Relaxed structures: amorphous Ga78In10Sn7Zn5 oxide

A learned potential made each cell by melting and quenching, and DFT then relaxed it at 0 K.

A cell of the glass, with its volume free (Ga32In4O62Sn3Zn2), relaxed in r2SCAN+rVV10:
103
Lattice="10.7043 0 0 0 10.7043 0 0 0 10.7043" pbc="T T T"
Ga 4.602 7.031 0.036
In 2.995 10.405 0.153
O 7.07 4.541 0.338
O 6.06 1.91 0.402
O 3.847 3.512 0.382
Sn 2.152 4.673 0.39
Ga 8.966 3.937 0.453
O 0.298 3.356 0.859
O 3.03 6.373 0.988
O 7.9 10.325 1.048
O 9.431 5.639 1.171
Ga 1.695 7.796 1.241
O 0.091 0.302 1.339
Ga 6.644 8.74 1.293
Ga 7.517 1.365 1.421
Ga 9.569 9.378 1.533
O 5.72 6.987 1.557
O 3.166 8.857 1.625
O 3.288 0.823 1.864
Ga 6.589 5.474 1.94
O 8.512 2.881 2.034
O 0.089 7.861 2.183
In 3.963 2.685 2.34
O 2.227 4 2.351
O 8.166 8.079 2.362
O 5.538 9.659 2.479
Ga 0.5 3.634 2.839
O 5.582 4.102 2.82
Ga 9.53 6.485 2.865
Ga 3.47 9.942 3.095
Ga 0.318 0.519 3.204
O 6.77 1.543 3.188
O 7.917 5.293 3.276
O 9.518 10.177 3.375
Ga 7.293 3.327 3.491
O 0.084 5.246 3.729
Ga 6.023 0.044 3.846
O 1.736 10.355 3.834
O 0.093 2.207 3.936
Ga 8.41 8.923 4.047
O 4.334 0.308 4.434
O 3.858 2.914 4.458
O 3.113 5.697 4.598
O 5.577 6.278 4.635
O 3.363 8.715 4.607
Ga 4.666 4.556 4.703
O 8.929 7.332 4.76
Ga 1.368 5.861 5
O 7.096 9.764 4.999
Ga 4.089 7.216 5.16
O 6.829 3.751 5.261
O 0.917 7.684 5.254
In 7.435 5.848 5.367
Ga 1.735 9.355 5.457
Ga 3.919 1.545 5.697
Zn 10.296 1.663 5.801
O 0.476 10.652 6.196
O 5.665 1.327 6.486
O 8.507 1.276 6.496
In 10.104 7.172 6.569
O 4.707 4.315 6.684
O 8.978 5.451 6.689
O 0.933 5.49 6.782
Sn 7.162 10.545 6.878
O 2.658 1.734 7.006
Ga 6.123 3.075 6.964
O 3.904 7.233 7.005
O 2.468 9.585 7.36
O 6.597 6.343 7.48
O 5.856 9.108 7.463
O 10.486 2.633 7.584
O 8.409 8.964 7.643
Ga 1.426 0.463 7.742
Ga 4.8 5.828 7.759
Ga 4.111 9.036 8.024
Ga 0.392 4.306 8.073
O 7.499 3.479 8.151
O 0.183 8.064 8.212
Ga 8.758 2.003 8.269
Ga 8.113 5.222 8.314
Ga 6.978 7.953 8.584
O 7.348 0.641 8.738
Zn 3.147 2.685 8.662
O 5.094 2.684 8.777
O 10.367 0.329 8.861
Ga 9.719 9.334 8.943
O 1.916 4.096 9.165
Ga 1.697 7.81 9.192
O 9.733 4.767 9.348
O 8.218 6.753 9.329
O 4.355 10.562 9.303
O 3.52 7.891 9.411
Ga 5.734 1.026 9.511
O 1.943 1.243 9.599
O 4.889 5.503 9.578
O 9.02 2.241 10.186
O 6.061 8.367 10.199
Ga 5.526 3.773 10.295
O 0.948 6.457 10.354
Ga 9.764 6.642 10.356
Sn 0.168 1.532 10.5
O 1.379 9.116 10.474
O 9.465 8.539 10.568

A cell of the glass, with its volume free (Ga32In4O62Sn3Zn2), relaxed in r2SCAN+rVV10:
103
Lattice="10.7662 0 0 0 10.7662 0 0 0 10.7662" pbc="T T T"
O 4.007 1.843 0.018
O 1.142 1.772 0.211
Ga 9.403 3.449 0.228
Ga 10.496 0.569 0.287
O 8.449 5.104 0.505
Ga 9.368 6.792 0.633
Zn 3.132 5.21 0.936
O 0.45 9.855 1.103
O 4.368 10.223 1.077
O 0.356 7.019 1.304
O 9.624 1.753 1.384
O 0.037 4.072 1.428
O 5.809 5.329 1.621
Ga 3.62 8.469 1.573
O 5.968 2.149 1.76
Ga 1.359 2.706 1.873
O 7.425 10.464 1.888
O 8.229 7.092 2.038
O 3.146 6.645 2.246
O 5.369 8.027 2.18
Sn 4.32 1.135 2.286
O 2.929 3.695 2.313
Ga 7.539 5.262 2.253
O 2.339 1.063 2.492
In 7.938 1.528 2.57
Ga 1.237 10.374 2.68
O 8.212 3.667 2.935
Ga 6.377 9.426 2.873
Ga 4.907 6.434 3.04
Ga 10.024 3.921 3.117
O 2.429 8.979 3.125
In 1.117 6.881 3.213
O 0.468 2.626 3.615
O 4.912 10.379 3.668
Ga 8.533 7.467 3.797
Ga 3.52 3.677 4.046
O 10.514 5.376 4.09
O 7.316 6.046 4.09
O 0.159 10.692 4.112
O 4.384 2.054 4.159
O 10.235 7.972 4.161
O 7.453 8.865 4.301
O 4.661 5.123 4.368
O 8.731 1.489 4.62
Ga 3.64 9.274 4.581
O 4.518 7.677 4.782
O 1.984 6.251 5
Ga 10.616 1.594 5.056
Ga 10.585 9.34 5.325
O 2.351 3.748 5.483
Ga 0.74 4.812 5.597
Ga 4.713 1.02 5.705
In 6.664 5.124 5.76
Ga 7.603 1.817 6.011
Sn 3.678 6.326 6
O 3.515 10.352 6.05
O 6.402 0.393 6.089
O 6.368 3.139 6.061
O 10.409 3.277 6.12
O 1.339 8.789 6.186
In 7.488 9.422 6.275
O 1.148 0.999 6.406
O 9.452 10.038 6.589
Ga 2.287 2.407 6.765
O 4.088 2.122 7.055
O 5.019 5.373 7.083
O 6.918 7.557 7.087
O 8.241 4.935 7.24
O 0.76 5.552 7.299
Ga 1.934 10.256 7.32
Ga 0.953 7.437 7.622
O 2.995 7.388 7.554
O 9.738 7.6 7.588
O 8.42 1.941 7.664
Ga 9.422 3.524 7.677
Zn 5.23 3.508 7.764
Ga 8.315 6.561 8.02
O 1.79 3.16 8.305
Ga 9.672 9.318 8.539
O 7.661 9.704 8.529
O 0.859 9.202 8.653
O 2.737 0.449 8.794
Ga 6.44 8.324 8.8
Ga 1.12 4.824 9.072
O 4.761 8.87 9.144
Ga 7.916 0.896 9.175
O 10.142 4.021 9.311
Ga 3.307 7.413 9.382
O 9.628 0.21 9.509
O 6.033 0.889 9.49
O 1.392 6.719 9.468
O 5.693 3.941 9.619
O 7.16 6.784 9.588
Ga 2.45 2.393 9.851
Sn 4.291 10.697 9.89
O 9.69 8.136 10.184
O 7.903 2.419 10.36
O 2.243 4.203 10.436
O 4.309 6.321 10.411
Ga 5.976 5.57 10.463
Ga 6 2.43 10.656
Ga 0.788 8.29 10.653
O 2.669 8.592 10.747

A cell of the glass, with its volume free (Ga32In4O62Sn3Zn2), relaxed in r2SCAN+rVV10:
103
Lattice="10.7845 0 0 0 10.7845 0 0 0 10.7845" pbc="T T T"
O 10.601 4.432 0.018
O 7.277 8.278 0.027
O 10.211 8.31 0.06
Ga 5.119 0.853 0.161
O 7.781 4.327 0.169
O 1.851 10.303 0.167
In 7.023 6.184 0.512
O 6.807 1.451 0.587
O 4.86 3.757 0.709
O 9.042 10.537 0.813
Ga 1.092 8.51 0.875
Ga 8.664 8.771 1.082
O 9.261 2.237 1.178
In 4.371 7.833 1.185
O 3.78 1.33 1.33
Ga 0.303 3.131 1.346
Ga 10.2 5.773 1.311
Ga 7.519 3.031 1.462
O 0.89 1.415 1.721
O 2.118 3.908 1.656
O 0.893 6.775 1.802
O 8.754 6.806 1.795
Ga 2.417 0.171 1.897
Ga 3.781 3.086 2.023
Ga 10.107 0.501 2.107
O 6.154 7.127 2.273
O 3.391 9.319 2.263
O 0.362 9.544 2.372
Ga 2.069 5.548 2.521
O 10.344 4.37 2.572
O 3.769 6.198 2.605
O 6.959 3.928 2.909
O 7.949 9.155 2.878
Ga 8.109 7.399 3.491
O 2.44 0.296 3.811
O 9.316 0.686 3.767
O 3.892 2.893 3.847
O 6.215 0.989 3.952
Sn 5.201 6.601 3.966
Ga 0.343 8.639 3.991
Ga 7.596 10.623 4.012
O 2.005 7.893 4.209
Ga 3.266 9.386 4.156
O 1.619 5.069 4.265
Ga 0.015 4.126 4.369
Ga 7.63 4.386 4.55
O 9.685 7.595 4.479
O 5.009 8.584 4.464
O 0.742 2.397 4.579
O 7.115 6.291 4.638
Ga 2.532 1.889 4.764
Ga 5.375 2.222 4.996
O 9.263 4.196 5.24
Ga 10.432 0.952 5.29
Ga 2.286 6.415 5.338
O 0.14 9.842 5.488
O 6.223 3.779 5.607
O 4.136 6.351 5.67
O 7.725 9.896 5.738
Zn 9.305 8.773 6.042
O 3.004 9.589 6.049
O 3.824 1.733 6.109
O 9.082 1.401 6.546
In 4.706 8.416 6.536
O 1.296 6.305 6.779
O 0.878 1.132 6.854
O 6.198 1.68 7.022
Ga 1.501 10.132 7.04
Ga 7.545 0.401 7.08
Ga 6.662 3.454 7.486
Ga 4.41 0.806 7.64
O 7.951 4.767 7.593
O 5.493 10.044 7.565
O 8.927 7.977 7.696
Ga 10.26 2.094 7.826
Ga 7.805 6.524 7.875
O 6.107 7.28 7.9
O 10.52 3.872 8.243
Ga 1.852 7.196 8.228
O 3.615 7.83 8.32
O 0.874 8.836 8.288
O 2.797 10.779 8.447
O 5.34 4.4 8.483
Ga 4.639 6.211 8.76
O 7.821 10.605 8.849
O 8.17 2.61 8.891
O 2.973 5.219 9.07
Ga 10.09 7.655 9.132
In 6.41 9.089 9.202
O 4.692 1.705 9.313
Ga 8.914 4.331 9.332
Ga 1.109 4.562 9.308
O 10.405 1.136 9.407
O 0.658 6.397 9.371
O 8.685 6.261 9.57
O 2.053 2.906 9.736
Sn 3.973 3.554 9.736
Ga 3.069 9.407 9.712
Zn 1.5 1.047 9.78
Sn 8.559 1.127 10.228
O 5.176 6.615 10.462
O 4.817 9.816 10.479
O 2.61 7.893 10.736

A cell of the glass, with its volume free (Ga32In4O62Sn3Zn2), relaxed in r2SCAN+rVV10:
103
Lattice="10.8492 0 0 0 10.8492 0 0 0 10.8492" pbc="T T T"
O 7.637 10.732 0.002
O 5.96 3.974 0.341
O 0.183 5.07 0.274
O 3.173 5.166 0.324
O 1.562 8.093 0.289
Ga 3.458 8.441 0.45
Ga 8.913 9.386 0.471
O 5.269 1.305 0.649
O 8.971 2.928 0.607
Ga 1.172 9.902 0.707
Ga 4.968 5.524 0.849
Ga 10.064 6.601 0.815
Ga 5.971 10.428 0.823
O 7.07 8.507 1.05
O 8.433 5.93 1.278
O 2.925 10.023 1.386
O 4.248 7.219 1.584
In 7.584 4.013 1.717
In 10.665 2.004 1.775
O 1.66 3.207 1.826
O 9.21 8.861 2.284
Ga 4.683 1.534 2.402
Ga 0.827 4.897 2.377
O 6.132 5.637 2.446
O 0.206 6.708 2.377
O 0.634 10.662 2.423
Sn 7.484 7.18 2.546
O 5.724 10.803 2.644
O 4.803 3.276 2.948
O 10.182 3.931 2.989
O 9.38 1.223 3.178
Ga 2.372 10.446 3.345
O 3.179 1.244 3.392
Ga 4.377 7.519 3.358
O 2.229 5.15 3.515
Ga 9.681 10.286 3.453
O 7.433 3.108 3.586
Zn 2.836 3.242 3.762
O 6.164 8.098 3.752
Ga 10.409 7.506 3.931
O 3.502 9.065 3.975
O 8.719 6.705 4.081
Ga 6.22 9.913 4.133
Ga 7.939 1.541 4.504
O 7.904 10.519 4.488
Sn 5.801 3.724 4.681
Ga 10.306 3.488 4.757
O 10.249 9.166 4.772
O 1.127 2.742 4.87
O 3.971 6.792 5.019
Ga 2.26 6.053 5.085
O 0.913 7.305 5.188
O 1.614 10.599 5.179
O 3.973 3.887 5.39
O 6.189 1.809 5.51
O 9.147 2.334 5.724
O 6.79 5.067 5.718
Ga 8.397 5.856 5.737
O 5.419 9.815 5.793
O 10.043 4.955 5.906
Ga 3.973 8.529 5.865
Ga 1.599 1.383 5.974
Ga 0.802 9.069 6.099
O 1.899 5.078 6.591
O 8.51 7.304 6.893
O 2.473 8.674 6.898
Ga 5.698 0.746 6.978
In 6.963 8.703 7.016
O 2.886 2.123 7.147
Ga 3.296 3.959 7.118
O 0.424 1.185 7.402
O 5.139 7.753 7.39
O 7.284 10.716 7.435
Ga 9.684 2.148 7.453
Ga 0.28 5.004 7.526
O 10.562 9.297 7.761
O 4.349 0.008 8.033
O 9.847 3.797 8.344
O 4.498 4.623 8.289
O 0.023 6.564 8.459
Ga 9.522 7.859 8.475
Zn 3.31 9.228 8.538
Ga 4.722 6.373 8.565
Ga 3.017 1.092 8.687
O 6.308 1.866 8.75
O 9.295 1.121 8.91
Ga 0.052 10.806 8.878
O 1.635 4.435 8.973
O 7.713 8.584 9.007
Ga 7.583 0.554 9.131
O 3.392 7.481 9.432
O 1.919 10.613 9.382
In 1.648 6.417 9.832
O 3.546 2.378 9.888
Ga 5.397 2.609 10.147
O 5.785 6.392 10.121
Ga 10.088 3.536 10.155
Ga 6.446 8.061 10.213
O 9.633 7.865 10.441
O 0.571 2.252 10.507
O 5.017 9.302 10.498
Sn 2.159 3.518 10.716
O 10.439 10.399 10.728

A cell of the glass, with its volume free (Ga32In4O62Sn3Zn2), relaxed in r2SCAN+rVV10:
103
Lattice="10.631 0 0 0 10.631 0 0 0 10.631" pbc="T T T"
O 8.94 2.595 0.064
O 10.319 5.143 0.125
O 4.935 2.167 0.332
Ga 4.055 3.803 0.423
Ga 8.251 0.876 0.557
Ga 0.144 1.933 0.731
Ga 8.694 4.446 0.733
O 1.916 6.789 0.692
Ga 2.403 10.227 0.8
O 1.883 1.297 1.023
Ga 1.366 4.929 1.045
O 4.989 7.641 0.964
Ga 6.014 6.145 1.182
O 8.08 9.235 1.196
Ga 9.001 7.6 1.263
O 4.256 10.086 1.277
O 7.842 6.137 1.378
Ga 5.05 1.101 1.828
O 3.208 4.359 1.935
O 6.903 0.93 1.995
O 9.581 1.021 2.028
O 0.633 3.318 1.979
O 1.537 9.33 2.165
Ga 1.49 7.431 2.437
O 8.298 3.783 2.46
Ga 4.439 8.564 2.554
Zn 2.335 2.366 2.727
O 10.109 7.761 2.687
O 5.613 5.399 2.85
O 0.886 5.678 2.781
Ga 7.415 9.885 2.766
O 4.176 1.871 3.17
O 3.302 7.066 3.233
O 6.212 8.601 3.234
Sn 8.613 1.989 3.498
Ga 3.76 5.205 3.544
Ga 6.982 4.47 3.649
Ga 0.452 4.227 3.824
Ga 1.047 10.022 3.87
O 3.658 9.511 3.979
O 7.889 0.21 4.27
O 1.776 1.043 4.335
O 6.96 2.786 4.386
O 2.26 4.015 4.35
Ga 10.192 7.374 4.513
O 10.088 2.821 4.628
O 1.229 8.272 4.591
Zn 3.758 0.647 4.683
In 6.793 7.441 4.842
O 7.737 5.607 4.886
O 8.713 8.307 5.05
O 10.282 10.542 5.07
O 4.591 4.615 5.221
Ga 3.191 8.149 5.195
O 10.424 5.631 5.277
O 4.902 7.315 5.517
Ga 3.229 3.344 5.81
Ga 0.481 1.417 5.856
O 4.29 1.869 6.056
Sn 8.533 10.099 6.121
O 2.685 6.683 6.216
In 6.28 2.454 6.323
Ga 8.87 5.09 6.368
O 3.658 9.598 6.594
O 6.722 0.428 6.675
O 1.524 2.75 6.655
Ga 4.348 5.911 6.669
O 6.801 8.549 6.736
In 1.269 5.503 6.95
O 7.864 3.677 7.016
Ga 5.445 9.756 7.033
O 9.522 1.331 7.15
O 1.245 0.095 7.415
O 3.148 4.399 7.488
O 8.759 6.551 7.558
O 5.914 5.752 7.71
O 10.294 4.562 7.838
Ga 7.109 7.169 7.936
O 9.135 9.457 7.927
Ga 2.866 10.291 8.186
O 5.839 2.749 8.422
Ga 10.402 0.198 8.485
O 0.916 6.797 8.548
Sn 2.148 2.841 8.593
In 9.157 2.953 8.559
O 3.425 1.356 8.84
Ga 6.358 4.427 8.941
O 3.89 7.345 8.9
O 4.886 10.008 8.861
Ga 9.874 6.15 9.147
Ga 5.405 1.205 9.388
O 0.449 2.093 9.376
O 6.83 8.052 9.509
O 8.055 4.741 9.572
Ga 2.211 7.463 9.635
Ga 8.335 9.278 9.683
O 7.1 0.381 9.817
O 2.216 9.395 9.778
Ga 5.029 8.388 9.88
O 9.425 7.72 10.12
O 2.431 4.042 10.17
O 9.719 10.614 10.198
O 5.446 4.907 10.534

A cell of the glass, with its volume free (Ga31In5O60Sn2Zn2), relaxed in r2SCAN+rVV10:
100
Lattice="10.6291 0 0 0 10.6291 0 0 0 10.6291" pbc="T T T"
Ga 8.239 6.313 0.046
O 8.891 2.413 0.15
In 2.213 7.212 0.208
Ga 5.506 4.237 0.308
O 9.702 5.02 0.32
O 10.594 0.431 0.603
O 5.987 2.596 0.925
O 5.008 10.588 0.986
O 3.503 4.28 1.208
Ga 5.378 7.275 1.301
O 2.55 1.432 1.464
O 1.685 8.923 1.526
O 5.912 5.497 1.653
O 1.29 6.032 1.727
O 8.819 6.726 1.794
In 7.143 10.273 1.848
Ga 8.953 2.768 1.975
Ga 10.19 5.386 2.128
O 3.647 7.22 2.128
Sn 0.112 9.906 2.248
O 0.071 3.399 2.268
O 8.913 9.259 2.331
Ga 4.081 0.602 2.454
O 6.282 8.387 2.62
O 8.279 1.309 2.845
Ga 1.55 2.386 2.821
Sn 2.874 5.416 2.792
O 8.219 4.197 2.933
Ga 8.033 7.707 3.138
Ga 2.512 8.383 3.167
Ga 6.38 4.823 3.293
O 0.653 0.849 3.44
O 5.953 0.366 3.476
O 3.747 9.68 3.548
O 3.477 1.61 3.982
O 2.098 3.832 3.959
O 4.53 5.28 3.981
O 10.206 5.922 4.03
O 0.801 8.975 4.025
Ga 7.079 1.697 4.213
O 7.324 6.217 4.211
O 6.108 3.25 4.335
Ga 5.488 9.283 4.267
O 2.381 6.838 4.355
Ga 8.768 4.977 4.695
O 7.797 8.847 4.755
In 4.058 3.478 4.984
Ga 0.934 0.023 5.101
Zn 0.546 7.243 5.132
O 5.209 7.766 5.291
O 9.336 3.403 5.503
Ga 3.68 0.655 5.614
Ga 3.858 6.592 5.564
Zn 0.697 3.477 5.659
O 7.75 1.196 5.908
O 5.269 10.405 5.9
Ga 8.422 10.083 6.028
O 2.433 10.032 6.097
O 1.103 1.678 6.17
In 7.065 7.39 6.164
O 10.2 10.245 6.263
O 3.743 4.943 6.524
O 8.32 5.747 6.504
O 3.981 2.198 6.622
O 0.831 5.012 6.835
O 10.444 7.557 6.895
Ga 8.481 2.677 6.988
O 2.904 7.307 7.06
O 6.74 3.429 7.395
O 7.431 9.244 7.371
Ga 9.918 5.848 7.544
Ga 2.386 5.634 7.633
Ga 5.894 10.228 7.625
Ga 0.328 0.746 7.678
O 6.116 6.493 7.807
Ga 5.08 2.775 7.947
In 2.721 9.157 8.009
Ga 7.284 5.045 8.144
O 9.535 1.819 8.308
O 9.141 4.271 8.31
O 5.662 1.144 8.647
Ga 10.245 8.341 8.609
O 4.756 9.121 8.552
O 1.892 0.439 8.805
O 9.868 10.08 8.809
O 9.175 6.907 9.08
Ga 5.58 7.569 9.193
O 1.351 8.263 9.295
O 4.349 3.655 9.411
O 2.014 5.501 9.423
Ga 9.978 3.59 9.849
Ga 9.103 0.697 9.967
O 1.161 2.883 10.006
O 6.977 5.002 9.964
Ga 2.649 3.99 10.23
O 4.263 7.006 10.343
O 7.454 0.087 10.48
Ga 1.566 1.083 10.518
Ga 5.881 1.146 10.483
O 6.792 7.677 10.625
